Relaxed point defects in Zn2Ge2AsP3 (C2)

Each is one defect in a periodic cell, named by the atoms that it adds and removes. Nearby atoms may have rearranged, and its site needn't be the most stable one. Unless it was free, the lattice is the bulk crystal's, which may come from another functional.

One interstitial As atom (As7Ge12P18Zn12, charge +3), loosely relaxed in r2SCAN:
49
Lattice="3.5916 -8.2382 4.9208 3.5916 8.2382 4.9208 -4.9615 0 9.8431" pbc="T T T"
P 1.188 -4.055 3.652
P 1.164 1.442 3.691
Zn -0.616 0.018 4.256
As 3.513 4.229 4.932
Zn 1.747 -2.773 5.529
Zn 1.655 2.769 5.556
P -0.02 -1.33 6.088
Ge 4.169 -5.43 6.822
Ge 4.146 0.135 6.782
Ge 4.187 5.599 6.819
P 2.323 1.441 7.343
P 2.378 -4.049 7.38
P 2.345 6.91 7.372
Ge 0.568 0.024 7.864
Ge 0.479 5.632 7.887
Ge 0.54 -5.352 7.976
P -1.333 1.276 8.353
P -1.254 -4 8.61
P 4.648 -1.146 8.664
Zn 2.966 -2.709 9.203
Zn -3.108 -0.011 9.222
Zn 3.043 2.716 9.155
As 1.106 -6.802 9.8
As 1.076 -1.308 9.815
As 1.183 4.263 9.794
Zn -0.32 2.283 10.034
Zn -0.782 -2.708 10.539
Zn 5.309 0.098 10.544
P 3.495 -4.036 11.07
P -2.57 -1.305 11.099
P 3.541 1.525 11.098
Ge 1.685 -5.377 11.642
Ge 1.806 0.104 11.639
Ge 1.768 5.672 11.755
As -0.45 3.768 12.006
P -0.123 -4.082 12.312
P -0.14 1.352 12.33
P -0.16 6.943 12.285
Ge -1.954 -5.397 12.91
Ge -2.049 0.061 12.911
Ge -2.109 5.813 13.033
P 2.301 -1.253 13.484
Zn 0.572 -2.713 14.068
Zn 0.594 2.784 14.284
As -1.346 -6.801 14.772
As -1.331 -1.331 14.771
Zn 2.825 0.045 15.375
P 0.951 -3.902 16.147
P 1.043 1.417 16.071

One interstitial As atom (As7Ge12P18Zn12, charge -1), loosely relaxed in r2SCAN:
49
Lattice="3.5916 -8.2382 4.9208 3.5916 8.2382 4.9208 -4.9615 0 9.8431" pbc="T T T"
P 1.352 1.299 3.594
Zn -0.636 0.137 4.152
As 3.414 4.167 4.896
Zn 1.56 -2.593 5.316
Zn 1.608 2.666 5.539
P -0.21 -1.189 6.069
P -0.044 4.185 6.307
Ge 4.531 -5.44 6.736
Ge 4.155 5.552 6.723
Ge 4.179 0.097 6.753
P 2.33 1.371 7.362
P 2.343 6.884 7.372
As 1.473 -3.557 7.478
Ge 0.109 -5.393 7.944
Ge 0.518 0.018 7.931
Ge 0.524 5.577 8.069
P 3.217 -4.649 8.334
P 4.76 4.156 8.504
P 4.965 -1.136 8.56
P -1.255 1.412 8.573
Zn -3.052 0.019 9.199
Zn 3.019 2.714 9.172
Zn 3.407 -2.569 9.381
As 1.175 -1.532 9.71
As 1.034 -6.759 9.758
As 1.203 4.171 9.874
Zn -0.79 -2.841 10.412
Zn -0.626 2.696 10.458
Zn 5.327 0.111 10.566
P -2.538 -1.385 11.045
P -2.326 4.203 11.02
P 3.419 1.388 11.077
Ge 1.66 -0.027 11.621
Ge 1.699 -5.419 11.688
Ge 1.659 5.622 11.725
P -0.129 -4.106 12.284
P -0.125 1.306 12.279
P -0.134 6.966 12.278
Ge -1.916 5.605 12.844
Ge -1.955 -5.416 12.871
Ge -1.875 -0.076 12.875
P 2.302 -1.29 13.503
P 1.941 4.168 13.54
Zn 0.594 -2.779 14.09
Zn 0.251 2.71 14.11
As -1.326 -6.782 14.781
As -1.316 -1.436 14.784
Zn 2.778 0.063 15.384
P 0.985 1.475 15.97

One interstitial As atom (As7Ge12P18Zn12, charge -3), loosely relaxed in r2SCAN:
49
Lattice="3.5916 -8.2382 4.9208 3.5916 8.2382 4.9208 -4.9615 0 9.8431" pbc="T T T"
P 1.33 -4.111 3.583
P 1.224 1.37 3.847
Zn -0.49 -0.093 4.477
Zn 1.781 -2.874 5.548
Zn 1.773 2.784 5.619
P 0.004 4.21 6.204
P 0.038 -1.426 6.283
Ge 4.254 0.026 6.608
Ge 4.223 5.567 6.778
Ge 3.386 -6.123 7.062
P 2.48 1.355 7.353
P 2.318 -4.079 7.494
P 2.42 6.828 7.561
Ge 0.606 0.111 7.954
Ge 0.582 5.529 8.043
Ge 0.417 -5.243 8.104
P 4.865 -1.408 8.348
P -1.23 1.42 8.544
P -1.412 -3.969 8.672
As 6.298 0.393 9.054
Zn 3.244 2.654 9.139
Zn 3.081 -2.697 9.236
Zn -3.263 0.242 9.337
As 1.343 4.084 9.828
As 1.179 -6.779 9.855
As 1.196 -1.254 9.86
Zn -0.561 2.732 10.373
Zn -0.768 -2.6 10.455
P -2.276 4.196 10.895
P -2.597 -1.224 11.066
Zn 5.438 0.407 11.234
P 3.456 1.572 11.231
Ge 1.757 -5.345 11.706
Ge 1.716 5.585 11.72
Ge 1.725 0.136 11.761
P -0.062 -4.001 12.175
P -0.166 1.394 12.262
P -0.018 7.013 12.35
Ge -1.828 5.54 12.698
Ge -1.839 -5.54 12.889
Ge -1.991 0.081 12.903
P 2.415 -1.256 13.514
Zn 0.671 -2.708 14.005
Zn 0.438 2.772 14.063
As -1.328 -1.436 14.662
As -1.394 4.228 14.707
As -0.301 -5.588 15.005
Zn 2.877 0.058 15.424
P 1.044 1.45 15.855

One interstitial As atom (As7Ge12P18Zn12, charge +2, atomic moments summing to 0.6 μB), loosely relaxed in r2SCAN:
49
Lattice="3.5916 -8.2382 4.9208 3.5916 8.2382 4.9208 -4.9615 0 9.8431" pbc="T T T"
P 1.166 -4.074 3.667
P 1.217 1.46 3.652
Zn -0.577 0.051 4.261
As 3.59 -1.327 4.94
As 3.528 4.225 4.924
Zn 1.735 -2.794 5.54
Zn 1.666 2.78 5.546
P 0.007 -1.315 6.091
Ge 4.183 -5.399 6.803
Ge 4.17 0.149 6.778
Ge 4.172 5.58 6.814
P 2.332 1.445 7.34
P 2.37 -4.062 7.388
P 2.364 6.916 7.393
Ge 0.592 0.022 7.877
Ge 0.522 5.603 7.911
Ge 0.523 -5.35 7.991
P -1.298 1.284 8.374
P -1.283 -4.006 8.591
P 4.654 -1.111 8.689
Zn 2.99 -2.708 9.196
Zn -3.079 -0.005 9.238
Zn 3.031 2.662 9.198
As 1.122 -6.791 9.822
As 1.096 -1.339 9.819
As 1.149 4.246 9.835
Zn -0.344 2.001 10.234
Zn -0.792 -2.722 10.502
Zn 5.323 0.123 10.568
P 3.505 -4.033 11.076
P -2.571 -1.325 11.115
P 3.52 1.48 11.147
As -0.614 3.947 11.633
Ge 1.693 -5.363 11.67
Ge 1.816 -0.006 11.709
Ge 1.78 5.701 11.757
P -0.139 -4.076 12.302
P -0.147 6.978 12.3
P -0.032 1.219 12.407
Ge -1.97 -5.406 12.89
Ge -1.997 0.043 12.906
Ge -2.088 5.851 13.062
P 2.363 -1.311 13.532
Zn 0.519 -2.641 14.005
Zn 0.511 2.814 14.135
As -1.329 -6.79 14.764
Zn 2.821 0.071 15.397
P 1.027 1.468 16.006
P 0.814 -3.713 16.104

One interstitial As atom (As7Ge12P18Zn12, charge -2, atomic moments summing to 0.5 μB), loosely relaxed in r2SCAN:
49
Lattice="3.5916 -8.2382 4.9208 3.5916 8.2382 4.9208 -4.9615 0 9.8431" pbc="T T T"
P 1.314 -4.109 3.601
P 1.223 1.373 3.871
Zn -0.491 -0.097 4.477
Zn 1.807 -2.862 5.552
Zn 1.762 2.787 5.636
P -0.004 4.22 6.201
P 0.047 -1.437 6.269
Ge 4.264 0.073 6.586
Ge 4.224 5.564 6.772
Ge 3.385 -6.103 7.11
P 2.478 1.363 7.365
P 2.347 -4.046 7.512
P 2.421 6.816 7.569
Ge 0.606 0.094 7.942
Ge 0.571 5.534 8.039
Ge 0.432 -5.219 8.125
P 4.937 -1.336 8.331
P -1.253 1.389 8.519
P -1.405 -3.955 8.675
As 6.296 0.396 9.157
Zn 3.22 2.667 9.155
Zn 3.115 -2.632 9.252
Zn -3.268 0.144 9.278
As 1.181 -6.784 9.85
As 1.316 4.086 9.823
As 1.202 -1.243 9.867
Zn -0.56 2.685 10.361
Zn -0.759 -2.594 10.462
P -2.277 4.185 10.794
P -2.593 -1.232 11.069
Zn 5.41 0.434 11.322
P 3.448 1.609 11.252
Ge 1.752 -5.353 11.696
Ge 1.744 5.559 11.706
Ge 1.723 0.16 11.761
P -0.094 -4.044 12.166
P -0.171 1.401 12.274
P -0.028 6.932 12.28
Ge -1.846 5.492 12.669
Ge -1.867 -5.543 12.921
Ge -2.003 0.093 12.896
P 2.399 -1.253 13.495
Zn 0.639 -2.691 13.946
Zn 0.449 2.787 14.06
As -1.321 -1.409 14.655
As -1.399 4.214 14.702
As -0.262 -5.665 15.054
Zn 2.873 0.051 15.406
P 1.072 1.482 15.861

One interstitial Zn atom (As6Ge12P18Zn13, charge +2), loosely relaxed in r2SCAN:
49
Lattice="3.5916 -8.2382 4.9208 3.5916 8.2382 4.9208 -4.9615 0 9.8431" pbc="T T T"
P 1.194 -4.053 3.67
P 1.198 1.417 3.658
Zn -0.565 -0.01 4.289
As 3.564 -6.833 4.895
As 3.597 4.114 4.983
Zn 1.727 -2.752 5.557
Zn 1.684 2.724 5.557
P -0.037 -1.309 6.184
Ge 4.099 -5.474 6.8
Ge 4.184 0.078 6.791
Ge 4.197 5.575 6.8
P 2.334 -4.093 7.381
P 2.351 1.399 7.368
P 2.4 6.937 7.353
Ge 0.591 5.601 7.841
Ge 0.523 -5.419 7.985
Ge 0.536 0.084 7.971
P -1.272 -4.087 8.627
P 4.744 -1.305 8.601
P -1.278 1.438 8.569
Zn 2.987 -2.75 9.191
Zn 3.088 2.667 9.169
Zn -3.051 0.071 9.254
As 1.156 -6.83 9.841
As 1.107 -1.334 9.83
As 1.153 4.19 9.816
Zn -0.796 5.568 10.418
Zn -0.77 -2.73 10.498
Zn 5.272 0.014 10.472
Zn -0.806 2.705 10.494
P 3.513 -4.082 11.06
P -2.554 -1.324 11.088
P 3.506 1.435 11.114
Ge 1.653 0.14 11.646
Ge 1.704 -5.406 11.713
Ge 1.814 5.565 11.779
P -0.124 -4.094 12.296
P -0.14 1.427 12.326
P -0.129 6.844 12.338
Ge -1.959 -5.401 12.885
Ge -1.961 0.082 12.872
Ge -2.021 5.54 13.026
P 2.338 -1.295 13.415
Zn 0.459 -2.733 14.091
Zn 0.533 2.746 14.144
As -1.371 -1.313 14.756
Zn 2.833 0.079 15.385
P 1.03 1.423 16.032
P 0.976 -4.083 16.094

One interstitial Ge atom (As6Ge13P18Zn12, charge +4), loosely relaxed in r2SCAN:
49
Lattice="3.5916 -8.2382 4.9208 3.5916 8.2382 4.9208 -4.9615 0 9.8431" pbc="T T T"
P 1.207 -4.063 3.65
P 1.172 1.353 3.724
Zn -0.612 -0.06 4.283
As 3.602 4.126 4.953
Zn 1.608 -2.8 5.523
Zn 1.691 2.758 5.55
P -0.029 -1.305 6.194
P -0.063 4.13 6.243
Ge 4.128 -5.7 6.79
Ge 3.934 -2.666 6.784
Ge 4.262 0.341 6.778
Ge 4.193 5.57 6.791
P 2.359 -4.28 7.446
P 2.343 1.473 7.391
P 2.359 6.859 7.384
Ge 0.352 -5.476 8.042
Ge 0.555 0.098 7.971
Ge 0.528 5.581 7.969
P 4.819 -1.278 8.494
P -1.332 -4.024 8.605
P -1.31 1.399 8.564
Zn -3.054 -0.034 9.182
Zn 2.981 2.79 9.217
Zn 2.881 -2.837 9.385
As 1.087 -1.323 9.831
As 1.145 -6.841 9.856
As 1.083 4.189 9.857
Zn -0.683 2.659 10.407
Zn -0.767 -2.772 10.507
Zn 5.219 0.018 10.61
P -2.56 -1.359 11.054
P 3.461 1.465 11.085
Ge 1.701 -5.428 11.72
Ge 1.699 0.077 11.695
Ge 1.744 5.575 11.71
P -0.098 -4.089 12.304
P -0.163 1.391 12.312
P -0.077 6.904 12.268
Ge -2.043 0.092 12.76
Ge -1.921 -5.376 12.912
Ge -1.802 5.578 12.965
P 2.365 -1.257 13.495
Zn 0.669 -2.732 13.985
Zn 0.514 2.77 14.086
As -1.424 -6.956 14.672
As -1.125 -1.142 14.707
Zn 2.83 0.03 15.407
P 1.127 1.548 15.997
P 0.84 -4.001 16.092

One interstitial Ge atom (As6Ge13P18Zn12, charge +2), loosely relaxed in r2SCAN:
49
Lattice="3.5916 -8.2382 4.9208 3.5916 8.2382 4.9208 -4.9615 0 9.8431" pbc="T T T"
P 1.201 -4.06 3.669
P 1.187 1.453 3.668
Zn -0.591 0.037 4.238
As 3.599 -6.825 4.943
As 3.546 4.192 4.95
Zn 1.759 -2.758 5.544
Zn 1.664 2.739 5.568
P 0.044 -1.243 6.11
Ge 4.177 -5.413 6.801
Ge 4.147 0.091 6.814
Ge 4.199 5.592 6.827
P 2.354 -4.08 7.379
P 2.353 1.44 7.379
P 2.356 6.897 7.38
Ge 0.562 0.092 7.948
Ge 0.512 5.595 7.932
Ge 0.536 -5.414 7.96
P -1.337 1.343 8.455
P -1.251 -4.025 8.564
P 4.67 -1.245 8.651
Zn 2.952 -2.758 9.214
Zn -3.103 -0.018 9.216
Zn 3.042 2.738 9.193
As 1.109 -6.825 9.819
As 1.077 -1.334 9.824
As 1.163 4.192 9.806
Zn -0.831 2.608 10.262
Zn -0.807 -2.726 10.517
Zn 5.297 0.036 10.525
P 3.506 -4.059 11.092
P -2.565 -1.299 11.114
P 3.521 1.454 11.092
Ge 1.688 -5.4 11.668
Ge 1.75 0.072 11.679
Ge 1.851 5.7 11.655
P -0.127 -4.09 12.3
P -0.125 1.356 12.303
Ge -0.123 3.943 12.302
P -0.122 6.897 12.3
Ge -1.94 -5.399 12.939
Ge -2 0.073 12.924
Ge -2.097 5.7 12.944
P 2.314 -1.298 13.49
Zn 0.557 -2.728 14.083
Zn 0.583 2.601 14.339
As -1.325 -1.334 14.777
Zn 2.847 -0.017 15.388
P 1.001 -4.025 16.038
P 1.08 1.344 16.153

P in place of one Zn atom (As6Ge12P19Zn11, charge +1), loosely relaxed in r2SCAN:
48
Lattice="3.5916 -8.2382 4.9208 3.5916 8.2382 4.9208 -4.9615 0 9.8431" pbc="T T T"
P 1.141 1.621 3.477
P 1.193 -4.092 3.637
P -0.398 -0.016 4.356
As 3.506 -1.326 4.884
As 3.581 4.167 4.947
Zn 1.598 -2.727 5.533
Zn 1.695 2.734 5.521
P -0.281 -1.448 6.234
P -0.018 4.206 6.209
Ge 4.212 -5.218 6.648
Ge 4.175 0.023 6.802
Ge 4.215 5.591 6.819
P 2.323 1.357 7.323
P 2.339 -4.012 7.358
P 2.39 6.985 7.49
Ge 0.595 -5.451 7.919
Ge 0.493 0.033 7.944
Ge 0.516 5.616 8.049
P 4.779 -1.327 8.635
P -1.28 1.402 8.6
P -1.265 -4.229 8.706
Zn 2.981 2.733 9.126
Zn 2.996 -2.743 9.236
Zn -3.081 0.008 9.206
As 1.248 -6.928 9.815
As 1.091 -1.344 9.842
As 1.109 4.124 9.859
Zn -0.777 -2.766 10.497
Zn 5.314 0.07 10.504
Zn -0.812 2.769 10.472
P -2.548 -1.311 11.098
P 3.499 1.447 11.051
Ge 1.803 -5.426 11.744
Ge 1.674 0.13 11.685
Ge 1.637 5.385 11.865
P -0.089 -4.146 12.266
P -0.174 1.443 12.307
P -0.119 6.831 12.359
Ge -1.946 -5.438 12.856
Ge -2.018 0.139 12.867
Ge -1.977 5.579 12.904
P 2.281 -1.266 13.466
Zn 0.485 -2.667 14.034
Zn 0.488 2.667 14.199
As -1.354 -6.78 14.753
Zn 2.861 -0.106 15.427
P 1.075 -3.922 15.929
P 1.061 1.345 16.037

As in place of one Zn atom (As7Ge12P18Zn11, charge +3), relaxed in r2SCAN:
48
Lattice="3.5916 -8.2382 4.9208 3.5916 8.2382 4.9208 -4.9615 0 9.8431" pbc="T T T"
P 1.211 -4.094 3.664
P 1.19 1.445 3.683
As -0.627 0.031 4.286
As 3.575 4.166 4.922
Zn 1.746 -2.759 5.505
Zn 1.704 2.775 5.627
P -0.062 -1.332 6.179
Ge 4.117 -5.385 6.738
Ge 4.214 0.074 6.794
Ge 4.25 5.537 6.806
P 2.361 6.896 7.35
P 2.329 -4.055 7.385
P 2.386 1.404 7.372
Ge 0.511 -5.394 7.88
Ge 0.551 0.142 7.992
Ge 0.48 5.575 8.02
P -1.274 -4.055 8.573
P 4.784 -1.318 8.596
P -1.286 1.423 8.598
Zn 2.998 -2.717 9.201
Zn -3.054 -0.01 9.205
Zn 3.016 2.741 9.186
As 1.101 -1.338 9.826
As 1.106 4.12 9.828
As 1.05 -6.79 9.868
Zn 5.277 0.069 10.443
Zn -0.764 -2.748 10.467
Zn -0.802 2.736 10.499
P 3.541 -4.019 11.093
P -2.543 -1.332 11.089
P 3.477 1.414 11.083
Ge 1.66 0.079 11.714
Ge 1.638 5.536 11.691
Ge 1.775 -5.372 11.783
P -0.117 -4.113 12.265
P -0.161 1.417 12.321
P -0.134 6.882 12.325
Ge -1.937 -5.432 12.873
Ge -1.93 0.007 12.895
Ge -1.976 5.572 12.899
P 2.27 -1.326 13.499
Zn 0.526 -2.796 14.112
Zn 0.522 2.765 14.129
As -1.353 -6.839 14.743
As -1.337 -1.358 14.776
Zn 2.765 -0.088 15.419
P 1.017 -4.091 16.05
P 1.059 1.43 16.004

Zn in place of one P atom (As6Ge12P17Zn13, charge +1), loosely relaxed in r2SCAN:
48
Lattice="3.5916 -8.2382 4.9208 3.5916 8.2382 4.9208 -4.9615 0 9.8431" pbc="T T T"
P 1.186 -4.083 3.638
Zn 1.192 1.439 3.611
Zn -0.811 -0.164 4.369
As 3.612 -6.78 4.955
Zn 1.681 -2.706 5.481
Zn 1.758 2.947 5.842
P -0.089 -1.332 6.188
Ge 4.079 -5.288 6.843
Ge 4.241 0.04 6.761
Ge 4.225 5.551 6.776
P 2.256 -3.972 7.32
P 2.368 1.333 7.342
P 2.388 6.902 7.334
Ge 0.505 -5.373 7.907
Ge 0.504 0.073 7.971
Ge 0.534 5.588 7.966
P 4.799 -1.308 8.587
P -1.286 1.43 8.581
Zn 2.981 -2.702 9.145
Zn -3.068 0.01 9.245
Zn 3.005 2.734 9.176
As 1.15 -6.756 9.795
As 1.107 -1.33 9.839
As 1.099 4.131 9.82
Zn -0.765 -2.766 10.451
Zn 5.321 0.038 10.452
Zn -0.79 2.708 10.516
P 3.464 -4.011 11.067
P -2.521 -1.331 11.118
P 3.508 1.416 11.079
P -2.547 4.147 11.119
Ge 1.702 -5.408 11.726
Ge 1.698 0.074 11.717
Ge 1.673 5.542 11.702
P -0.124 -4.086 12.284
P -0.15 1.353 12.325
P -0.111 6.911 12.318
Ge -1.94 -5.421 12.893
Ge -1.958 5.584 12.857
Ge -1.925 -0.043 13
P 2.319 -1.319 13.504
P 2.273 4.164 13.49
Zn 0.61 -2.821 14.122
Zn 0.525 2.708 14.101
As -1.354 4.152 14.713
As -1.263 -1.455 14.796
Zn 2.851 -0.011 15.391
P 1.069 1.433 16.007

Zn in place of one P atom (As6Ge12P17Zn13, charge +3), loosely relaxed in r2SCAN:
48
Lattice="3.5916 -8.2382 4.9208 3.5916 8.2382 4.9208 -4.9615 0 9.8431" pbc="T T T"
P 1.192 -4.094 3.652
Zn 1.187 1.421 3.708
Zn -0.8 -0.196 4.388
Zn 1.704 -2.769 5.514
Zn 1.741 2.985 5.839
P -0.057 -1.365 6.217
Ge 4.105 -5.286 6.726
Ge 4.239 0.067 6.767
Ge 4.208 5.538 6.788
P 2.348 1.355 7.327
P 2.392 6.911 7.341
P 2.297 -4.026 7.412
Ge 0.5 -5.414 7.928
Ge 0.518 0.068 7.978
Ge 0.528 5.603 7.992
P 4.784 -1.283 8.594
P -1.295 1.427 8.574
Zn 2.999 -2.684 9.179
Zn -3.066 0.008 9.2
Zn 2.992 2.735 9.166
As 1.16 -6.782 9.817
As 1.105 4.143 9.825
As 1.097 -1.321 9.858
Zn -0.752 -2.785 10.441
Zn 5.304 0.035 10.47
Zn -0.779 2.727 10.462
P 3.448 -3.974 11.096
P -2.535 -1.337 11.08
P 3.513 1.429 11.065
Ge 1.709 -5.41 11.727
Ge 1.718 0.081 11.714
Ge 1.67 5.527 11.719
P -0.137 -4.088 12.281
P -0.151 1.394 12.29
P -0.117 6.897 12.312
Ge -1.954 -5.421 12.871
Ge -1.843 -0.072 12.882
Ge -1.971 5.602 12.886
P 2.306 -1.287 13.521
P 2.279 4.148 13.5
Zn 0.589 -2.797 14.067
Zn 0.525 2.707 14.104
As -1.356 4.144 14.712
As -1.355 -6.816 14.773
As -1.329 -1.41 14.797
Zn 2.85 -0.009 15.411
P 1.03 -4.05 16.033
P 1.069 1.427 15.996

Zn in place of one P atom (As6Ge12P17Zn13, charge -1), relaxed in r2SCAN:
48
Lattice="3.5916 -8.2382 4.9208 3.5916 8.2382 4.9208 -4.9615 0 9.8431" pbc="T T T"
P 1.19 -4.067 3.629
Zn 1.225 1.465 3.675
Zn -0.664 0.072 4.478
As 3.479 4.069 4.882
Zn 1.689 -2.691 5.497
Zn 1.553 2.677 5.741
P -0.099 -1.328 6.218
Ge 4.185 5.542 6.747
Ge 4.171 -5.383 6.799
Ge 4.178 0.054 6.772
P 2.321 -4.024 7.299
P 2.445 6.976 7.426
P 2.369 1.361 7.462
Ge 0.544 -5.387 7.931
Ge 0.523 0.057 8.01
Ge 0.566 5.642 7.997
P 4.8 -1.338 8.568
P -1.285 1.424 8.581
Zn 3 -2.754 9.157
Zn -3.071 -0.005 9.225
Zn 3.038 2.749 9.228
As 1.133 4.168 9.836
As 1.052 -6.76 9.864
As 1.122 -1.364 9.862
Zn -0.761 -2.814 10.444
Zn 5.372 -0.007 10.451
Zn -0.764 2.734 10.481
P -2.515 -1.402 11.047
P 3.504 -3.99 11.133
P 3.584 1.409 11.088
Ge 1.708 -5.38 11.74
Ge 1.762 0.089 11.699
Ge 1.688 5.558 11.738
P -0.091 1.341 12.248
P -0.13 -4.083 12.306
P -0.139 6.888 12.317
Ge -1.96 0.045 12.84
Ge -1.972 5.53 12.845
Ge -1.963 -5.423 12.863
P 2.33 -1.28 13.515
P 2.275 4.118 13.487
Zn 0.56 -2.732 14.115
Zn 0.461 2.709 14.072
As -1.348 -6.781 14.736
As -1.325 -1.364 14.727
Zn 2.78 0.012 15.429
P 1.052 -4.063 15.959
P 0.998 1.434 15.995

Zn in place of one P atom (As6Ge12P17Zn13, charge -3), relaxed in r2SCAN:
48
Lattice="3.5916 -8.2382 4.9208 3.5916 8.2382 4.9208 -4.9615 0 9.8431" pbc="T T T"
P 1.174 -4.012 3.606
Zn 1.137 1.428 3.766
Zn -0.653 0.019 4.329
As 3.591 -6.734 4.938
As 3.491 4.143 4.941
Zn 1.644 -2.675 5.514
Zn 1.611 2.718 5.649
P -0.156 -1.291 6.181
Ge 4.205 5.651 6.729
Ge 4.134 0.059 6.811
Ge 4.163 -5.404 6.91
P 2.283 -4.024 7.317
P 2.346 6.935 7.423
P 2.342 1.407 7.461
Ge 0.489 5.602 7.942
Ge 0.51 -5.388 7.975
Ge 0.496 0.084 7.976
P 4.771 -1.324 8.61
P -1.307 1.441 8.589
Zn 2.982 -2.774 9.179
Zn 3.009 2.81 9.228
Zn -3.097 0.026 9.256
As 1.026 -6.832 9.849
As 1.124 -1.327 9.842
As 1.094 4.205 9.851
Zn -0.761 -2.77 10.464
Zn 5.35 0.024 10.492
Zn -0.789 2.763 10.504
P 3.456 -4.072 11.114
P -2.467 -1.314 11.102
P 3.567 1.464 11.086
Ge 1.663 -5.422 11.702
Ge 1.749 0.128 11.695
Ge 1.671 5.581 11.772
P -0.146 -4.087 12.305
P -0.095 1.374 12.269
P -0.174 6.913 12.338
Ge -2.001 -5.411 12.873
Ge -1.998 0.154 12.91
Ge -1.994 5.545 12.874
P 2.286 -1.265 13.504
P 2.246 4.125 13.542
Zn 0.53 -2.715 14.116
Zn 0.42 2.729 14.104
As -1.363 -1.338 14.752
Zn 2.736 0.024 15.431
P 1.008 -4.04 15.979
P 0.945 1.433 16.012

Zn in place of one P atom (As6Ge12P17Zn13, charge +2, atomic moments summing to 0.6 μB), relaxed in r2SCAN:
48
Lattice="3.5916 -8.2382 4.9208 3.5916 8.2382 4.9208 -4.9615 0 9.8431" pbc="T T T"
P 1.186 -4.088 3.645
Zn 1.19 1.417 3.638
Zn -0.805 -0.18 4.38
As 3.606 -6.796 4.941
Zn 1.695 -2.736 5.496
Zn 1.754 2.961 5.848
P -0.073 -1.349 6.203
Ge 4.096 -5.292 6.788
Ge 4.245 0.053 6.768
Ge 4.213 5.545 6.782
P 2.361 1.339 7.339
P 2.388 6.907 7.339
P 2.276 -3.995 7.364
Ge 0.503 -5.39 7.919
Ge 0.511 0.071 7.975
Ge 0.529 5.596 7.979
P -1.316 -4.08 8.575
P 4.795 -1.296 8.593
P -1.292 1.43 8.578
Zn 2.993 -2.694 9.162
Zn -3.069 0.011 9.226
Zn 2.996 2.734 9.172
As 1.157 -6.767 9.806
As 1.102 -1.327 9.847
As 1.096 4.135 9.823
Zn -0.761 -2.774 10.447
Zn 5.311 0.038 10.462
Zn -0.793 2.716 10.494
P 3.46 -3.993 11.08
P -2.53 -1.335 11.099
P 3.51 1.426 11.074
Ge 1.708 -5.407 11.726
Ge 1.707 0.077 11.712
Ge 1.671 5.534 11.709
P -0.132 -4.088 12.28
P -0.15 1.373 12.31
P -0.111 6.907 12.316
Ge -1.95 -5.419 12.882
Ge -1.882 -0.062 12.941
Ge -1.962 5.594 12.87
P 2.312 -1.3 13.511
Zn 0.6 -2.809 14.088
Zn 0.525 2.709 14.103
As -1.356 4.149 14.713
As -1.291 -1.434 14.801
Zn 2.852 -0.009 15.4
P 1.033 -4.065 16.034
P 1.071 1.432 16.002

Zn in place of one P atom (As6Ge12P17Zn13, charge -2, atomic moments summing to 0.5 μB), relaxed in r2SCAN:
48
Lattice="3.5916 -8.2382 4.9208 3.5916 8.2382 4.9208 -4.9615 0 9.8431" pbc="T T T"
P 1.164 -4.034 3.631
Zn 1.148 1.456 3.725
Zn -0.67 0.046 4.401
As 3.589 -6.751 4.917
As 3.48 4.113 4.923
Zn 1.651 -2.673 5.516
Zn 1.572 2.711 5.698
P -0.147 -1.304 6.208
Ge 4.187 5.602 6.748
Ge 4.14 0.064 6.793
Ge 4.153 -5.381 6.851
P 2.289 -4.015 7.314
P 2.381 6.957 7.428
P 2.342 1.394 7.463
Ge 0.517 -5.38 7.961
Ge 0.496 0.08 7.994
Ge 0.516 5.626 7.974
P 4.774 -1.318 8.593
P -1.306 1.444 8.591
Zn 2.98 -2.752 9.17
Zn -3.093 0.022 9.243
Zn 3.006 2.78 9.237
As 1.096 4.188 9.847
As 1.026 -6.793 9.863
As 1.111 -1.332 9.856
Zn -0.774 -2.776 10.46
Zn 5.349 0.018 10.479
Zn -0.8 2.761 10.503
P 3.466 -4.02 11.127
P -2.507 -1.341 11.084
P 3.564 1.442 11.096
Ge 1.674 -5.393 11.724
Ge 1.742 0.118 11.703
Ge 1.663 5.576 11.755
P -0.152 -4.078 12.309
P -0.108 1.363 12.261
P -0.168 6.909 12.335
Ge -1.997 -5.407 12.874
Ge -1.999 0.118 12.886
Ge -1.993 5.548 12.872
P 2.3 -1.264 13.514
P 2.253 4.137 13.516
Zn 0.535 -2.714 14.116
Zn 0.437 2.729 14.085
As -1.355 -1.345 14.741
Zn 2.743 0.025 15.439
P 1.012 -4.032 15.978
P 0.957 1.443 16.008

Zn in place of one As atom (As5Ge12P18Zn13, charge +1), loosely relaxed in r2SCAN:
48
Lattice="3.5916 -8.2382 4.9208 3.5916 8.2382 4.9208 -4.9615 0 9.8431" pbc="T T T"
P 1.208 -4.112 3.614
P 1.246 1.411 3.777
Zn -0.561 0.005 4.296
Zn 3.561 -6.712 4.905
Zn 1.714 -2.805 5.524
Zn 1.716 2.764 5.625
P -0.062 -1.348 6.162
Ge 4.144 0.08 6.733
Ge 4.177 5.543 6.771
Ge 4.221 -5.552 6.875
P 2.387 -4.133 7.35
P 2.334 1.386 7.411
P 2.375 6.895 7.391
Ge 0.542 -5.405 7.965
Ge 0.501 0.051 7.959
Ge 0.498 5.571 7.952
P -1.3 -4.065 8.548
P 4.796 -1.293 8.532
P -1.335 1.452 8.562
Zn -2.928 -0.159 9.113
Zn 3.003 -2.77 9.17
Zn 3.006 2.763 9.181
As 1.109 -6.844 9.814
As 1.1 -1.373 9.816
As 1.102 4.158 9.819
Zn -0.812 -2.763 10.466
Zn 5.133 -0.162 10.515
Zn -0.799 2.755 10.46
P 3.502 -4.065 11.086
P -2.604 -1.288 11.1
P 3.538 1.449 11.071
Ge 1.66 -5.403 11.669
Ge 1.705 0.046 11.676
Ge 1.709 5.573 11.683
P -0.128 1.381 12.23
P -0.169 6.897 12.24
P -0.189 -4.132 12.288
Ge -2.016 -5.558 12.755
Ge -1.944 0.08 12.901
Ge -1.971 5.546 12.867
P 2.271 -1.348 13.474
Zn 0.488 2.764 14.014
Zn 0.499 -2.806 14.114
As -1.375 -1.377 14.736
As -1.378 4.154 14.739
Zn 2.776 0.009 15.335
P 0.958 1.403 15.855
P 1.007 -4.111 16.023
